Relaxed surfaces of AuNi2Sn4 (R-3m)

Miller indices refer to the conventional cell with roughly a = 4.2 Å, c = 26.6 Å. A slab's termination, or an adsorbate's site, needn't be the most stable one. Unless it was free, the lattice is the bulk crystal's, which may come from another functional.

A (10-11) slab (3 Au, 6 Ni and 12 Sn atoms), relaxed in RPBE:
21
Lattice="4.3357 0 0 -2.1679 9.1567 0 0 0 24.6154" pbc="T T F"
Sn 2.168 1.4 7.39
Sn 0 5.284 7.71
Ni 0 2.629 8.392
Au 2.168 9.11 8.718
Ni 2.168 6.401 8.968
Sn 2.168 3.786 9.353
Sn 0 7.707 9.903
Sn 0 1.867 10.938
Sn 2.168 5.895 11.551
Ni 2.168 3.21 12.031
Au 2.168 0.513 12.308
Ni 0 6.973 12.584
Sn 0 4.288 13.064
Sn 2.168 8.316 13.678
Sn 2.168 2.477 14.713
Sn 0 6.397 15.262
Ni 0 3.782 15.647
Au 0 1.073 15.897
Ni 2.168 7.554 16.223
Sn 2.168 4.9 16.905
Sn 0 8.783 17.225

A (10-11) slab with H added as an adsorbate (6 Au, 1 H, 12 Ni and 24 Sn atoms), relaxed in RPBE with the first 22 atoms held:
43
Lattice="8.6715 0 0 -2.1679 9.1567 0 0 0 24.6154" pbc="T T F"
Sn 2.168 1.4 6.14
Sn 6.504 1.4 6.14
Sn 0 5.284 6.46
Sn 4.336 5.284 6.46
Ni 0 2.629 7.142
Ni 4.336 2.629 7.142
Au 2.168 9.11 7.468
Au 6.504 9.11 7.468
Ni 2.168 6.401 7.718
Ni 6.504 6.401 7.718
Sn 2.168 3.786 8.103
Sn 6.504 3.786 8.103
Sn 0 7.707 8.653
Sn 4.336 7.707 8.653
Sn 0 1.867 9.688
Sn 4.336 1.867 9.688
Sn 2.168 5.895 10.301
Sn 6.504 5.895 10.301
Ni 2.168 3.21 10.781
Ni 6.504 3.21 10.781
Au 2.168 0.513 11.058
Au 6.504 0.513 11.058
Ni 0.007 6.992 11.339
Ni 4.329 6.972 11.372
Sn 0.004 4.287 11.832
Sn 4.335 4.268 11.875
Sn 6.5 8.303 12.456
Sn 2.173 8.358 12.488
Sn 2.139 2.428 13.434
Sn 6.53 2.437 13.431
Sn 0.007 6.391 13.996
Sn 4.328 6.359 14.038
Ni 0.003 3.76 14.413
Ni 4.332 3.729 14.512
Au -0.006 1.039 14.691
Au 4.341 1.047 14.836
Ni 2.168 7.544 14.988
Ni 6.503 7.51 14.985
H 4.321 2.673 15.722
Sn 2.132 4.872 15.676
Sn 6.541 4.861 15.671
Sn -0.03 8.705 16.038
Sn 4.362 8.71 16.048

A (10-11) slab with H added as an adsorbate (6 Au, 1 H, 12 Ni and 24 Sn atoms), relaxed in RPBE with the first 22 atoms held:
43
Lattice="8.6715 0 0 -2.1679 9.1567 0 0 0 24.6154" pbc="T T F"
Sn 2.168 1.4 6.14
Sn 6.504 1.4 6.14
Sn 0 5.284 6.46
Sn 4.336 5.284 6.46
Ni 0 2.629 7.142
Ni 4.336 2.629 7.142
Au 2.168 9.11 7.468
Au 6.504 9.11 7.468
Ni 2.168 6.401 7.718
Ni 6.504 6.401 7.718
Sn 2.168 3.786 8.103
Sn 6.504 3.786 8.103
Sn 0 7.707 8.653
Sn 4.336 7.707 8.653
Sn 0 1.867 9.688
Sn 4.336 1.867 9.688
Sn 2.168 5.895 10.301
Sn 6.504 5.895 10.301
Ni 2.168 3.21 10.781
Ni 6.504 3.21 10.781
Au 2.168 0.513 11.058
Au 6.504 0.513 11.058
Ni 4.332 6.974 11.342
Ni 0.005 6.975 11.35
Sn 0.005 4.298 11.832
Sn 4.335 4.295 11.83
Sn 2.168 8.314 12.448
Sn 6.504 8.308 12.469
Sn 6.512 2.413 13.395
Sn 2.16 2.464 13.453
Sn -0.017 6.402 14.035
Sn 4.348 6.402 14.028
Ni -0.012 3.796 14.414
Ni 4.349 3.796 14.408
Au 4.338 1.09 14.638
Au -0.003 1.082 14.683
Ni 2.166 7.56 14.994
Ni 6.502 7.551 15.09
Sn 6.501 4.706 15.731
Sn 2.169 4.883 15.655
Sn 0.019 8.835 16.002
Sn 4.313 8.827 15.998
H 6.483 6.754 16.424

A (10-11) slab with CO added as an adsorbate (6 Au, 1 C, 12 Ni, 1 O and 24 Sn atoms), relaxed in RPBE with the first 22 atoms held:
44
Lattice="8.6715 0 0 -2.1679 9.1567 0 0 0 24.6154" pbc="T T F"
Sn 2.168 1.4 6.14
Sn 6.504 1.4 6.14
Sn 0 5.284 6.46
Sn 4.336 5.284 6.46
Ni 0 2.629 7.142
Ni 4.336 2.629 7.142
Au 2.168 9.11 7.468
Au 6.504 9.11 7.468
Ni 2.168 6.401 7.718
Ni 6.504 6.401 7.718
Sn 2.168 3.786 8.103
Sn 6.504 3.786 8.103
Sn 0 7.707 8.653
Sn 4.336 7.707 8.653
Sn 0 1.867 9.688
Sn 4.336 1.867 9.688
Sn 2.168 5.895 10.301
Sn 6.504 5.895 10.301
Ni 2.168 3.21 10.781
Ni 6.504 3.21 10.781
Au 2.168 0.513 11.058
Au 6.504 0.513 11.058
Ni 4.336 6.995 11.287
Ni 0 6.946 11.387
Sn 4.338 4.284 11.801
Sn 0.001 4.254 11.929
Sn 2.151 8.34 12.43
Sn 6.521 8.323 12.409
Sn 2.177 2.465 13.472
Sn 6.496 2.461 13.471
Sn 4.329 6.457 13.894
Sn 0.005 6.357 14.073
Ni 4.336 3.794 14.376
Au 0.01 1.002 14.613
Au 4.33 1.073 14.685
Ni -0.001 3.727 14.752
Ni 6.498 7.536 14.957
Ni 2.172 7.562 14.961
Sn 2.346 4.996 15.71
Sn 6.325 4.993 15.698
Sn 4.332 8.749 15.981
Sn 0.004 8.77 16.026
C -0.008 3.237 16.472
O -0.01 2.941 17.601

A (10-11) slab (6 Au, 12 Ni and 24 Sn atoms), relaxed in RPBE with the first 22 atoms held:
42
Lattice="8.6715 0 0 -2.1679 9.1567 0 0 0 24.6154" pbc="T T F"
Sn 2.168 1.4 6.14
Sn 6.504 1.4 6.14
Sn 0 5.284 6.46
Sn 4.336 5.284 6.46
Ni 0 2.629 7.142
Ni 4.336 2.629 7.142
Au 2.168 9.11 7.468
Au 6.504 9.11 7.468
Ni 2.168 6.401 7.718
Ni 6.504 6.401 7.718
Sn 2.168 3.786 8.103
Sn 6.504 3.786 8.103
Sn 0 7.707 8.653
Sn 4.336 7.707 8.653
Sn 0 1.867 9.688
Sn 4.336 1.867 9.688
Sn 2.168 5.895 10.301
Sn 6.504 5.895 10.301
Ni 2.168 3.21 10.781
Ni 6.504 3.21 10.781
Au 2.168 0.513 11.058
Au 6.504 0.513 11.058
Ni 0.001 6.975 11.346
Ni 4.337 6.975 11.346
Sn 0.002 4.289 11.832
Sn 4.338 4.289 11.832
Sn 2.169 8.314 12.449
Sn 6.504 8.314 12.45
Sn 2.168 2.469 13.472
Sn 6.502 2.468 13.472
Sn -0.003 6.394 14.028
Sn 4.332 6.394 14.028
Ni -0.001 3.781 14.411
Ni 4.335 3.781 14.411
Au -0.001 1.07 14.665
Au 4.335 1.069 14.665
Ni 2.165 7.55 14.987
Ni 6.501 7.55 14.987
Sn 2.166 4.882 15.67
Sn 6.502 4.882 15.67
Sn -0.004 8.783 15.994
Sn 4.333 8.783 15.995
